Relaxed structures from a DFT study of interstitial H in amorphous In-Zn oxide (In:Zn = 1:3)

They can include metastable forms and reference structures, such as a clean host or a free molecule. Learned potentials proposed many of the starting structures, and made any amorphous part.

A periodic cell (HIn18O81Zn54, charge -1), relaxed in HSE06:
154
Lattice="12.2725 0 0 0 12.2725 0 0 0 12.2725" pbc="T T T"
Zn 2.115 0.507 0.143
O 0.271 9.14 0.148
O 7.03 1.753 0.277
Zn 9.891 8.005 0.259
Zn 2.307 9.304 0.327
O 0.122 12.184 0.438
In 9.094 1.25 0.484
Zn 3.228 3.161 0.455
O 9.316 11.277 0.498
Zn 5.442 4.999 0.631
O 4.798 6.843 0.624
In 10.521 4.359 0.793
O 10.922 2.344 0.86
O 0.357 4.519 1.156
O 7.322 5.302 1.22
O 2.042 7.433 1.24
O 2.099 1.919 1.548
O 3.959 9.637 1.549
Zn 5.335 11.072 1.45
Zn 5.768 2.243 1.706
O 4.516 3.739 1.829
Zn 11.569 8.7 1.937
Zn 0.344 2.653 2.121
Zn 1.056 5.995 2.218
H 8.897 8.579 2.157
Zn 7.112 6.805 2.32
O 5.066 0.487 2.385
In 3.807 7.475 2.431
O 7.152 10.738 2.41
Zn 0.234 11.891 2.425
O 8.888 0.764 2.492
Zn 9.325 11.04 2.528
O 9.945 4.677 2.786
Zn 7.983 4.211 2.85
O 8.457 8.152 2.917
O 11.28 10.389 2.929
Zn 3.248 1.059 2.952
Zn 7.069 0.437 3.115
O 6.971 2.67 3.235
O 2.753 5.773 3.194
O 11.959 7.174 3.163
O 11.973 1.248 3.299
Zn 3.302 10.238 3.273
O 2.098 11.715 3.281
O 5.724 7.545 3.437
In 9.917 6.687 3.81
In 6.685 9.384 3.845
Zn 10.133 0.944 3.944
In 3.708 4.178 3.898
O 2.756 8.48 3.995
O 7.932 5.788 4.078
Zn 10.908 3.935 4.346
O 0.532 3.657 4.382
O 3.893 2.169 4.462
Zn 1.002 7.873 4.503
O 4.821 10.094 4.633
O 9.389 11.443 4.622
O 6.646 0.396 5.021
O 5.419 4.617 5.025
In 6.104 2.55 5.125
Zn 6.257 6.37 5.114
Zn 0.136 1.831 5.182
Zn 1.593 11.432 5.163
O 10.334 2.31 5.307
O 10.27 8.196 5.293
In 10.993 10.292 5.268
Zn 4.967 11.888 5.35
O 0.731 9.597 5.541
O 10.326 5.352 5.614
Zn 3.746 8.548 5.603
O 12.123 12.104 5.646
O 7.515 9.506 5.742
Zn 1.082 4.788 5.877
Zn 8.389 4.896 5.88
O 2.941 4.261 6.006
Zn 7.993 11.494 5.978
O 0.967 6.734 6.095
O 3.207 12.199 6.089
O 7.67 3.191 6.427
Zn 11.432 7.055 6.411
O 5.034 7.349 6.415
In 3.205 2.243 6.604
O 7.673 6.489 6.714
Zn 4.146 5.498 6.854
Zn 6.012 9.023 6.904
O 1.176 1.876 6.967
O 5.227 1.863 7.006
In 8.892 8.28 6.95
In 9.368 2.022 7.095
Zn 1.239 9.316 7.37
O 10.143 9.995 7.432
Zn 0.175 0.164 7.518
O 3.256 9.15 7.458
O 5.684 10.915 7.512
O 8.21 0.3 7.616
Zn 10.58 4.958 7.676
O 0.225 4.59 7.751
In 3.553 11.195 7.882
O 10.333 6.927 8.028
Zn 6.451 3.113 8.053
O 5.523 4.762 8.145
Zn 6.223 0.518 8.183
O 10.905 1.063 8.209
O 1.465 11.156 8.236
O 9.462 3.641 8.423
O 7.302 8.51 8.435
O 2.964 6.089 8.499
Zn 1 6.277 8.518
In 6.802 6.364 8.627
In 0.785 2.842 8.818
O 2.969 3.061 8.835
O 0.559 8.277 8.787
Zn 11.124 9.234 8.939
In 3.673 7.956 9.174
Zn 6.507 10.237 9.242
In 9.643 11.931 9.195
O 4.337 0.028 9.422
O 6.627 1.877 9.591
In 4.096 4.709 9.783
Zn 3.22 1.535 9.977
O 8.305 6.362 10.033
O 5.21 6.729 9.978
O 8.175 10.689 10.04
O 11.436 10.954 10.001
Zn 9.985 2.981 10.126
Zn 10.415 6.514 10.084
O 4.985 9.383 10.083
Zn 1.085 11.455 10.129
Zn 8.357 8.495 10.198
O 1.248 1.158 10.278
O 0.096 6.165 10.362
O 11.931 3.311 10.529
O 10.273 8.485 10.587
O 9.902 1.092 10.807
Zn 0.599 7.984 10.839
O 2.58 8.061 10.925
Zn 4.231 10.918 10.954
Zn 7.141 3.103 11.059
O 5.57 4.172 11.174
Zn 5.715 0.961 11.268
Zn 11.849 1.493 11.514
Zn 0.719 4.703 11.458
O 2.712 4.671 11.501
Zn 5.706 7.933 11.488
O 2.432 11.035 11.543
O 8.907 3.68 11.621
O 3.883 1.54 11.789
Zn 8.178 5.573 11.76
O 5.896 11.377 11.892
O 7.483 8.533 11.98
Zn 7.672 10.511 12.028
In 11.126 10.609 12.029
O 10.065 6.13 12.15
Zn 2.976 6.524 12.064

A periodic cell (HIn18O81Zn54, charge -1), relaxed in r2SCAN:
154
Lattice="12.2725 0 0 0 12.2725 0 0 0 12.2725" pbc="T T T"
Zn 2.026 0.517 0.073
O 0.244 9.115 0.13
O 6.967 1.842 0.298
O 9.882 6.479 0.277
Zn 2.347 9.328 0.262
Zn 3.205 3.139 0.428
O 12.232 12.118 0.372
In 9.044 1.617 0.494
O 4.658 6.749 0.609
O 9.338 10.187 0.624
Zn 5.393 4.929 0.728
H 7.298 7.087 0.744
Zn 8.754 8.218 0.768
O 10.915 2.514 0.887
In 10.522 4.578 0.861
O 0.361 4.571 1.16
O 7.232 4.863 1.394
O 1.926 7.507 1.352
O 1.998 1.91 1.47
O 3.953 9.6 1.484
Zn 5.285 11.091 1.473
Zn 5.764 2.141 1.829
O 4.464 3.6 1.867
Zn 12.224 8.614 1.964
Zn 0.285 2.681 2.111
O 9.084 0.452 2.208
Zn 1.085 5.911 2.33
O 7.072 10.745 2.344
Zn 0.185 11.815 2.332
Zn 7.149 6.636 2.355
In 3.827 7.478 2.444
Zn 9.437 10.672 2.529
O 4.926 0.409 2.566
O 8.618 8.229 2.778
Zn 3.085 1.097 2.909
O 9.967 4.697 2.871
O 11.445 10.193 2.906
Zn 8.031 4.094 3.008
Zn 7.338 0.316 3.126
O 11.999 1.192 3.238
O 2.797 5.759 3.196
O 11.991 7.125 3.199
Zn 3.279 10.221 3.21
O 2.042 11.671 3.204
O 7.153 2.419 3.25
O 5.742 7.451 3.443
In 6.799 9.274 3.75
Zn 10.148 0.86 3.81
In 9.88 6.776 3.751
In 3.74 4.147 3.91
O 2.755 8.481 3.999
O 7.941 5.794 4.112
O 0.562 3.643 4.37
Zn 10.936 3.969 4.411
O 3.839 2.122 4.463
O 4.875 10.063 4.493
O 9.377 11.364 4.505
Zn 1.043 7.84 4.578
Zn 4.852 12.013 4.747
O 5.553 4.495 4.869
O 6.673 0.321 4.976
Zn 0.149 1.787 5.11
In 6.178 2.459 5.132
Zn 6.244 6.297 5.15
Zn 1.596 11.4 5.115
O 10.318 2.247 5.186
O 10.283 8.196 5.296
In 11.011 10.256 5.253
Zn 3.848 8.615 5.55
O 0.757 9.576 5.565
O 12.115 12.084 5.615
O 10.341 5.347 5.684
O 7.517 9.461 5.715
Zn 1.096 4.73 5.922
Zn 8.429 4.916 5.927
O 3.258 12.156 5.918
O 3.002 4.312 6.015
Zn 7.972 11.436 5.956
O 0.978 6.68 6.131
O 7.698 3.204 6.438
Zn 11.419 6.99 6.361
O 5.046 7.33 6.395
In 3.235 2.252 6.603
O 7.676 6.465 6.789
O 1.19 1.881 6.892
Zn 4.077 5.608 6.935
In 8.889 8.278 6.944
Zn 6.035 9.023 6.93
O 5.265 1.86 7.017
In 9.434 2.085 7.048
O 3.328 9.173 7.418
Zn 1.312 9.351 7.382
O 10.127 10.062 7.395
Zn 0.213 0.154 7.474
O 8.292 0.335 7.538
O 5.818 10.897 7.592
In 3.694 11.248 7.735
O 0.185 4.588 7.786
Zn 10.537 5.096 7.866
Zn 6.446 3.156 8.05
O 10.371 7.059 8.04
Zn 6.316 0.523 8.168
O 11.013 1.183 8.219
O 5.507 4.802 8.156
O 1.569 11.207 8.164
O 9.451 3.673 8.448
O 2.904 6.126 8.541
Zn 0.934 6.289 8.508
O 7.336 8.523 8.482
In 6.848 6.371 8.735
In 0.697 2.774 8.788
O 2.923 3.084 8.804
O 0.652 8.281 8.804
Zn 11.143 9.148 8.803
In 9.691 11.96 9.11
In 3.628 8.008 9.202
Zn 6.497 10.223 9.348
O 4.343 0.086 9.367
O 6.681 1.934 9.595
In 4.053 4.737 9.797
O 11.489 10.986 9.843
Zn 3.206 1.564 9.933
O 5.181 6.757 9.988
Zn 1.12 11.465 10.042
Zn 9.962 3 10.14
O 4.904 9.434 10.124
O 8.18 10.854 10.061
O 8.326 6.364 10.219
Zn 8.446 8.643 10.179
O 1.245 1.154 10.299
O 12.219 6.157 10.434
O 11.894 3.271 10.545
Zn 10.317 6.644 10.5
O 10.336 8.637 10.534
Zn 0.554 7.965 10.831
O 9.867 1.069 10.878
Zn 4.217 11.037 10.922
O 2.531 8.021 10.981
Zn 7.118 3.234 11.065
Zn 5.696 1.083 11.214
O 5.489 4.175 11.211
Zn 0.676 4.653 11.435
Zn 11.801 1.476 11.549
O 2.643 4.658 11.512
Zn 5.6 7.91 11.543
O 2.397 11.05 11.514
O 8.929 3.747 11.663
O 7.279 8.807 11.725
O 3.846 1.537 11.758
In 11.066 10.471 11.818
O 5.846 11.527 11.925
Zn 8.058 5.659 12.021
Zn 7.615 10.726 12.021
Zn 2.818 6.492 12.152

A periodic cell (HIn18O81Zn54, charge -1), relaxed in HSE06:
154
Lattice="12.2725 0 0 0 12.2725 0 0 0 12.2725" pbc="T T T"
Zn 2.029 0.52 0.04
O 0.242 9.116 0.135
O 6.976 1.845 0.305
O 9.882 6.47 0.286
Zn 2.356 9.324 0.256
Zn 3.215 3.132 0.424
O 12.23 12.12 0.363
In 9.043 1.632 0.496
O 4.66 6.75 0.622
O 9.35 10.209 0.615
Zn 5.399 4.928 0.737
H 7.251 7.053 0.669
Zn 8.756 8.23 0.756
O 10.901 2.528 0.87
In 10.508 4.582 0.884
O 0.339 4.574 1.163
O 1.933 7.504 1.349
O 7.233 4.859 1.417
O 2.001 1.899 1.455
O 3.961 9.599 1.488
Zn 5.311 11.083 1.48
Zn 5.77 2.144 1.844
O 4.464 3.596 1.867
Zn 12.197 8.623 1.967
Zn 0.279 2.661 2.075
O 9.074 0.483 2.213
Zn 1.084 5.919 2.324
Zn 7.145 6.632 2.34
Zn 0.19 11.825 2.331
In 3.818 7.471 2.444
O 7.091 10.733 2.38
Zn 9.441 10.727 2.511
O 4.936 0.4 2.575
O 8.582 8.155 2.746
Zn 3.088 1.089 2.904
O 9.963 4.698 2.885
O 11.432 10.209 2.9
Zn 8.012 4.099 3.03
Zn 7.332 0.315 3.146
O 11.994 1.203 3.234
O 2.805 5.742 3.18
O 11.98 7.129 3.192
Zn 3.282 10.208 3.207
O 2.047 11.662 3.206
O 7.144 2.414 3.272
O 5.737 7.451 3.43
In 9.866 6.761 3.749
Zn 10.153 0.866 3.824
In 6.791 9.256 3.752
In 3.75 4.148 3.911
O 2.752 8.47 3.996
O 7.945 5.782 4.14
O 0.55 3.644 4.415
Zn 10.929 3.967 4.432
O 3.813 2.132 4.457
O 4.876 10.05 4.497
O 9.388 11.371 4.509
Zn 1.034 7.845 4.577
Zn 4.861 11.996 4.761
O 5.556 4.479 4.863
O 6.671 0.327 4.997
Zn 0.137 1.796 5.12
In 6.183 2.458 5.145
Zn 6.238 6.29 5.138
Zn 1.592 11.4 5.114
O 10.303 2.246 5.206
O 10.268 8.19 5.266
In 11.006 10.257 5.256
Zn 3.839 8.608 5.55
O 0.741 9.579 5.566
O 12.117 12.09 5.612
O 10.336 5.34 5.704
O 7.525 9.449 5.699
Zn 1.11 4.743 5.939
Zn 8.421 4.918 5.949
O 3.26 12.148 5.921
O 3.017 4.316 6.019
Zn 7.981 11.432 5.958
O 0.969 6.692 6.133
Zn 11.406 6.993 6.342
O 5.045 7.329 6.382
O 7.692 3.197 6.453
In 3.23 2.26 6.582
O 7.669 6.47 6.802
O 1.204 1.885 6.924
In 8.893 8.265 6.927
Zn 6.049 9.016 6.916
O 5.247 1.868 7.008
Zn 4.08 5.61 6.958
In 9.425 2.079 7.061
O 3.331 9.166 7.432
Zn 1.318 9.351 7.383
O 10.132 10.031 7.361
Zn 0.207 0.165 7.473
O 8.287 0.334 7.545
O 5.806 10.888 7.582
In 3.687 11.238 7.726
O 0.209 4.599 7.806
Zn 10.56 5.092 7.858
Zn 6.424 3.154 8.05
O 10.372 7.063 8.024
Zn 6.304 0.522 8.154
O 10.984 1.155 8.216
O 5.514 4.813 8.177
O 1.567 11.207 8.156
O 9.474 3.668 8.441
Zn 0.942 6.307 8.52
O 7.345 8.524 8.469
O 2.918 6.138 8.561
In 6.855 6.378 8.739
In 0.746 2.803 8.8
O 2.942 3.099 8.819
O 0.638 8.293 8.806
Zn 11.122 9.141 8.801
In 9.68 11.983 9.13
In 3.644 8.012 9.214
O 4.338 0.068 9.347
Zn 6.495 10.208 9.327
O 6.662 1.933 9.597
In 4.062 4.748 9.809
Zn 3.22 1.554 9.917
O 11.469 10.994 9.853
O 5.194 6.768 9.984
O 8.176 10.861 10.037
Zn 1.115 11.464 10.03
Zn 9.975 3.022 10.148
O 4.911 9.431 10.128
O 8.334 6.367 10.201
Zn 8.448 8.627 10.164
O 1.255 1.152 10.292
O 12.222 6.161 10.449
O 11.914 3.264 10.532
Zn 10.323 6.652 10.526
O 10.334 8.64 10.541
Zn 0.561 7.972 10.828
O 9.848 1.083 10.885
Zn 4.224 11.038 10.915
O 2.535 8.021 10.974
Zn 7.113 3.228 11.067
Zn 5.706 1.077 11.225
O 5.5 4.199 11.211
Zn 0.675 4.654 11.445
Zn 11.788 1.466 11.525
O 2.647 4.662 11.514
O 2.399 11.043 11.502
Zn 5.622 7.899 11.553
O 3.855 1.537 11.743
O 8.925 3.762 11.662
O 7.3 8.813 11.72
In 11.078 10.468 11.819
O 5.853 11.523 11.931
Zn 8.057 5.674 12.021
Zn 7.63 10.729 11.98
Zn 2.834 6.497 12.151

A periodic cell (HIn18O81Zn54, charge -1), relaxed in r2SCAN:
154
Lattice="12.2725 0 0 0 12.2725 0 0 0 12.2725" pbc="T T T"
Zn 2.041 0.491 0.064
O 0.298 9.116 0.131
O 6.897 1.751 0.275
Zn 2.334 9.3 0.28
In 9.009 1.634 0.424
Zn 3.215 3.156 0.399
O 12.268 12.107 0.377
Zn 5.467 4.967 0.645
O 4.737 6.785 0.634
H 10.533 6.999 0.625
O 9.311 10.463 0.594
O 10.91 2.502 0.823
In 10.655 4.598 0.755
Zn 8.673 8.588 0.997
O 0.483 4.499 1.177
O 7.343 5.29 1.22
O 1.968 7.431 1.301
O 10.318 7.613 1.349
O 2.03 1.902 1.453
O 3.931 9.605 1.503
Zn 5.262 11.084 1.46
Zn 5.695 2.158 1.759
O 4.492 3.694 1.823
Zn 12.05 8.572 1.953
Zn 0.295 2.651 2.063
O 9.025 0.614 2.24
Zn 1.096 5.902 2.344
O 7.062 10.786 2.333
Zn 0.188 11.816 2.336
In 3.796 7.474 2.448
O 4.934 0.424 2.533
Zn 7.039 6.698 2.453
Zn 9.445 10.912 2.511
Zn 8.078 4.182 2.847
O 10.009 4.721 2.8
Zn 3.08 1.096 2.892
O 8.286 8.211 2.857
O 11.372 10.226 2.887
Zn 7.247 0.4 3.043
O 7.09 2.584 3.15
O 11.994 1.206 3.221
Zn 3.261 10.234 3.225
O 2.032 11.685 3.211
O 2.783 5.794 3.281
O 12.095 7.104 3.312
O 5.654 7.496 3.518
In 9.884 6.829 3.551
Zn 10.137 0.942 3.813
In 6.711 9.367 3.797
In 3.734 4.157 3.894
O 2.776 8.503 4.021
O 7.964 5.766 4.084
Zn 10.966 3.991 4.333
O 3.871 2.128 4.419
O 0.585 3.644 4.377
O 4.839 10.14 4.534
O 9.379 11.419 4.499
Zn 1.096 7.83 4.621
Zn 4.838 12.096 4.757
O 6.678 0.389 4.918
O 5.502 4.56 4.94
Zn 0.149 1.802 5.103
In 6.185 2.528 5.073
Zn 1.574 11.41 5.117
O 10.335 2.291 5.186
Zn 6.279 6.329 5.17
O 10.226 8.174 5.204
In 10.995 10.25 5.21
Zn 3.87 8.608 5.563
O 0.74 9.583 5.553
O 12.088 12.088 5.589
O 10.369 5.288 5.681
O 7.513 9.499 5.742
Zn 1.114 4.736 5.91
Zn 8.451 4.907 5.866
Zn 7.965 11.471 5.906
O 3.233 12.194 5.917
O 3 4.277 6.008
O 0.971 6.692 6.215
Zn 11.381 6.961 6.226
O 7.703 3.198 6.398
O 5.068 7.343 6.438
In 3.228 2.227 6.576
O 7.694 6.453 6.767
O 5.265 1.843 6.949
O 1.183 1.854 6.886
Zn 4.152 5.542 6.879
In 8.9 8.269 6.921
In 9.419 2.052 7.019
Zn 6.059 9.001 6.954
O 3.307 9.16 7.421
Zn 1.289 9.331 7.366
O 10.147 10.014 7.366
Zn 0.182 0.144 7.452
O 8.278 0.3 7.527
O 5.785 10.872 7.584
Zn 10.607 4.957 7.698
In 3.653 11.233 7.71
O 0.242 4.555 7.769
Zn 6.448 3.108 7.998
O 10.38 6.974 7.981
Zn 6.282 0.484 8.091
O 1.533 11.195 8.137
O 10.974 1.145 8.203
O 5.549 4.769 8.154
O 9.45 3.648 8.407
Zn 0.978 6.312 8.415
O 2.951 6.103 8.484
O 7.382 8.479 8.512
In 6.891 6.334 8.729
In 0.731 2.756 8.778
O 2.947 3.04 8.781
O 0.641 8.293 8.809
Zn 11.161 9.2 8.823
In 9.671 11.934 9.115
In 3.675 7.964 9.167
Zn 6.523 10.196 9.296
O 4.288 0.019 9.368
O 6.589 1.829 9.523
In 4.038 4.708 9.75
O 11.477 10.965 9.848
Zn 3.197 1.528 9.928
Zn 10.42 6.613 9.988
O 5.228 6.708 9.986
Zn 1.121 11.442 10.023
Zn 9.989 2.923 10.075
O 4.979 9.365 10.124
O 8.189 10.748 10.063
O 8.431 6.373 10.206
O 1.238 1.128 10.284
Zn 8.455 8.562 10.287
O 0.004 6.158 10.371
O 11.902 3.249 10.507
O 10.368 8.557 10.549
Zn 0.597 7.957 10.826
O 9.881 0.988 10.859
Zn 4.18 10.936 10.877
Zn 6.973 3.126 10.954
O 2.588 8.009 10.954
Zn 5.639 0.988 11.186
O 5.399 4.098 11.205
Zn 0.676 4.651 11.403
Zn 11.805 1.454 11.539
O 8.746 3.509 11.474
O 2.643 4.658 11.464
Zn 5.589 7.91 11.518
O 2.387 11.015 11.496
O 3.828 1.512 11.757
In 11.103 10.457 11.835
Zn 8.489 5.449 11.888
O 7.323 8.66 11.918
O 5.8 11.437 11.891
Zn 7.579 10.745 11.972
Zn 2.881 6.47 12.123

A periodic cell (HIn18O81Zn54, charge -1), relaxed in HSE06:
154
Lattice="12.2725 0 0 0 12.2725 0 0 0 12.2725" pbc="T T T"
Zn 2.043 0.496 0.031
O 0.29 9.12 0.132
O 6.905 1.748 0.282
Zn 2.336 9.297 0.271
In 9.009 1.653 0.43
Zn 3.228 3.151 0.393
O 12.267 12.109 0.368
Zn 5.469 4.969 0.645
O 4.745 6.792 0.64
H 10.505 6.99 0.645
O 9.32 10.472 0.584
O 10.902 2.515 0.814
In 10.658 4.608 0.784
Zn 8.672 8.612 1.004
O 0.474 4.505 1.177
O 7.338 5.291 1.229
O 1.98 7.434 1.297
O 2.034 1.893 1.436
O 10.306 7.616 1.356
O 3.933 9.606 1.505
Zn 5.278 11.081 1.468
Zn 5.706 2.155 1.776
O 4.5 3.686 1.819
Zn 0.296 2.636 2.036
Zn 12.03 8.578 1.952
O 9.03 0.622 2.236
Zn 1.105 5.91 2.34
Zn 0.194 11.825 2.335
In 3.793 7.473 2.445
O 7.067 10.777 2.358
O 4.936 0.419 2.546
Zn 7.034 6.697 2.463
Zn 9.454 10.926 2.505
O 10.011 4.728 2.821
Zn 3.077 1.091 2.886
Zn 8.067 4.195 2.851
O 8.273 8.207 2.852
O 11.37 10.237 2.885
Zn 7.262 0.391 3.059
O 11.995 1.215 3.218
O 7.101 2.578 3.161
Zn 3.261 10.219 3.223
O 2.038 11.676 3.213
O 2.806 5.775 3.252
O 12.092 7.106 3.303
In 9.877 6.832 3.537
O 5.644 7.5 3.517
Zn 10.147 0.934 3.821
In 6.707 9.356 3.801
In 3.758 4.161 3.891
O 2.772 8.489 4.018
O 7.969 5.775 4.093
O 3.848 2.14 4.412
O 0.572 3.644 4.417
Zn 10.956 3.988 4.359
O 4.841 10.13 4.534
O 9.391 11.416 4.504
Zn 1.083 7.835 4.621
Zn 4.847 12.085 4.755
O 6.683 0.392 4.93
O 5.526 4.539 4.911
Zn 0.136 1.808 5.113
In 6.202 2.522 5.075
Zn 1.57 11.412 5.115
O 10.32 2.279 5.201
Zn 6.268 6.321 5.168
O 10.221 8.157 5.185
In 10.995 10.245 5.214
Zn 3.866 8.605 5.559
O 0.729 9.586 5.552
O 12.091 12.091 5.586
O 10.36 5.267 5.71
O 7.519 9.487 5.732
Zn 1.132 4.743 5.925
Zn 8.443 4.912 5.88
Zn 7.977 11.463 5.911
O 3.239 12.189 5.917
O 3.024 4.286 6.006
O 0.958 6.699 6.214
Zn 11.363 6.944 6.224
O 7.699 3.192 6.408
O 5.061 7.343 6.431
In 3.226 2.234 6.55
O 7.681 6.457 6.776
O 1.199 1.857 6.912
O 5.252 1.851 6.93
Zn 4.139 5.558 6.913
In 8.905 8.25 6.906
Zn 6.073 8.992 6.947
In 9.41 2.043 7.027
O 10.155 9.973 7.324
Zn 0.175 0.153 7.45
O 3.309 9.155 7.432
Zn 1.293 9.33 7.366
O 8.272 0.298 7.535
O 5.775 10.864 7.577
Zn 10.629 4.935 7.703
In 3.646 11.223 7.696
O 0.267 4.559 7.786
Zn 6.421 3.11 7.989
O 10.37 6.956 7.979
Zn 6.269 0.485 8.075
O 1.531 11.194 8.128
O 10.945 1.113 8.197
O 5.553 4.783 8.17
O 9.467 3.628 8.404
Zn 0.974 6.327 8.426
O 2.954 6.115 8.506
O 7.39 8.477 8.504
In 6.893 6.342 8.736
In 0.779 2.778 8.789
O 2.966 3.054 8.789
O 0.619 8.306 8.807
Zn 11.142 9.216 8.824
In 9.654 11.967 9.147
In 3.679 7.97 9.177
O 4.278 0.002 9.344
Zn 6.519 10.184 9.28
O 6.559 1.829 9.518
In 4.043 4.717 9.76
Zn 3.214 1.519 9.909
O 11.456 10.977 9.858
Zn 10.418 6.629 9.986
O 5.231 6.721 9.977
O 8.181 10.761 10.046
Zn 1.115 11.445 10.011
Zn 10 2.944 10.088
O 4.977 9.365 10.123
O 8.419 6.368 10.206
O 1.25 1.128 10.275
Zn 8.452 8.552 10.282
O 0.001 6.163 10.38
O 11.922 3.242 10.494
O 10.361 8.566 10.544
Zn 0.593 7.962 10.822
O 9.869 0.998 10.874
Zn 6.963 3.113 10.949
O 2.585 8.01 10.945
Zn 4.183 10.943 10.868
Zn 5.647 0.98 11.201
O 5.406 4.115 11.199
Zn 0.676 4.656 11.407
Zn 11.794 1.451 11.527
O 8.733 3.503 11.469
O 2.649 4.664 11.465
Zn 5.592 7.915 11.517
O 2.387 11.01 11.482
O 3.834 1.512 11.739
In 11.11 10.462 11.838
Zn 8.499 5.437 11.892
O 7.33 8.664 11.912
Zn 7.585 10.738 11.946
O 5.801 11.432 11.896
Zn 2.897 6.479 12.12

A periodic cell (In18O81Zn54), relaxed in r2SCAN:
153
Lattice="12.2725 0 0 0 12.2725 0 0 0 12.2725" pbc="T T T"
Zn 2.001 0.488 0.125
O 0.212 9.056 0.143
O 7.059 1.918 0.232
Zn 2.248 9.271 0.283
O 12.221 12.121 0.389
Zn 3.161 3.139 0.483
In 9.132 1.769 0.587
O 4.715 6.831 0.62
O 9.336 10.263 0.631
In 10.675 4.902 0.714
Zn 5.393 5 0.696
O 10.991 2.672 0.792
Zn 8.894 8.288 0.84
O 0.491 4.553 1.182
O 7.292 5.35 1.254
O 10.246 6.991 1.262
O 1.976 7.451 1.322
Zn 5.194 11.104 1.442
O 2.032 1.875 1.497
O 3.889 9.632 1.513
Zn 5.737 2.233 1.669
O 4.483 3.73 1.826
Zn 11.905 8.389 1.863
Zn 0.274 2.691 2.113
O 8.976 0.543 2.242
O 7.013 10.779 2.266
O 5.008 0.532 2.352
Zn 1.138 5.906 2.364
Zn 7.066 6.789 2.439
Zn 0.178 11.756 2.371
In 3.804 7.515 2.46
Zn 9.4 10.791 2.517
O 9.975 4.619 2.73
Zn 8.044 4.196 2.812
O 8.344 8.276 2.77
Zn 3.186 1.05 2.934
O 11.378 10.129 2.863
Zn 7.13 0.384 2.994
O 7.069 2.6 3.138
O 11.932 1.159 3.18
O 2.824 5.803 3.287
O 12.092 7.067 3.303
Zn 3.305 10.258 3.279
O 2.057 11.697 3.262
In 9.866 6.787 3.45
O 5.67 7.533 3.521
Zn 10.095 0.861 3.817
In 6.751 9.39 3.768
In 3.744 4.158 3.921
O 2.782 8.516 4.046
O 7.964 5.775 4.052
O 0.529 3.559 4.313
Zn 10.882 3.891 4.288
O 3.917 2.131 4.441
O 9.397 11.341 4.484
Zn 1.074 7.856 4.579
O 4.861 10.111 4.589
O 6.711 0.365 4.928
O 5.479 4.581 5.024
Zn 0.116 1.723 5.077
In 6.176 2.509 5.057
Zn 6.268 6.364 5.144
O 10.205 8.093 5.145
O 10.316 2.203 5.2
In 11.023 10.174 5.168
Zn 1.607 11.375 5.164
Zn 4.988 11.92 5.255
Zn 3.829 8.578 5.618
O 0.755 9.546 5.607
O 12.112 12.047 5.593
O 10.364 5.152 5.696
O 7.523 9.525 5.722
Zn 1.06 4.647 5.832
Zn 8.428 4.914 5.832
Zn 8.056 11.475 5.927
O 2.95 4.243 6.01
O 0.924 6.618 6.103
O 3.233 12.17 6.051
Zn 11.315 6.861 6.159
O 7.712 3.191 6.378
O 5.068 7.356 6.473
In 3.239 2.2 6.588
O 7.678 6.478 6.713
O 1.183 1.829 6.914
Zn 4.173 5.484 6.852
In 8.904 8.258 6.873
Zn 6.053 9.05 6.912
O 5.287 1.833 6.964
In 9.409 2.049 7.05
O 10.204 9.927 7.275
Zn 0.119 0.123 7.466
O 3.21 9.135 7.47
Zn 1.192 9.283 7.454
O 8.252 0.289 7.575
O 5.695 10.899 7.561
Zn 10.593 4.894 7.713
O 0.251 4.574 7.79
In 3.553 11.188 7.868
Zn 6.498 3.127 7.98
O 10.336 6.886 7.954
Zn 6.26 0.499 8.14
Zn 1.102 6.335 8.102
O 10.942 1.131 8.234
O 5.567 4.77 8.15
O 1.435 11.142 8.223
O 9.401 3.631 8.476
O 2.99 6.075 8.469
O 7.357 8.558 8.467
In 6.812 6.432 8.635
In 0.818 2.774 8.775
O 3.015 3.058 8.811
O 0.534 8.108 8.846
Zn 11.121 9.243 8.827
In 3.591 7.967 9.211
Zn 6.469 10.241 9.313
In 9.591 12.073 9.271
O 4.321 0.044 9.418
O 6.666 1.893 9.55
In 4.162 4.73 9.789
Zn 10.293 6.62 9.931
O 11.401 11.014 9.881
Zn 3.255 1.569 9.997
O 5.184 6.772 9.957
O 8.318 6.448 10.129
O 8.133 10.79 10.135
Zn 1.059 11.487 10.099
Zn 10.056 3.106 10.175
Zn 8.418 8.646 10.239
O 4.909 9.404 10.151
O 1.305 1.145 10.374
O 11.995 3.263 10.475
O 10.332 8.568 10.499
O 9.841 1.185 10.924
Zn 7.248 3.125 10.931
Zn 0.392 7.765 10.9
O 2.409 7.951 10.937
Zn 4.179 10.992 10.965
O 5.868 4.444 11.147
O 11.716 6.018 11.115
Zn 5.762 1.026 11.226
Zn 0.772 4.586 11.44
O 2.746 4.656 11.472
Zn 5.578 7.948 11.506
Zn 11.828 1.517 11.574
O 2.367 11.027 11.556
O 9.017 3.955 11.67
Zn 7.769 5.555 11.681
O 3.981 1.651 11.773
O 7.352 8.574 11.932
In 11.091 10.462 11.862
O 5.845 11.472 11.893
Zn 2.868 6.492 12.144
Zn 7.558 10.623 12.137
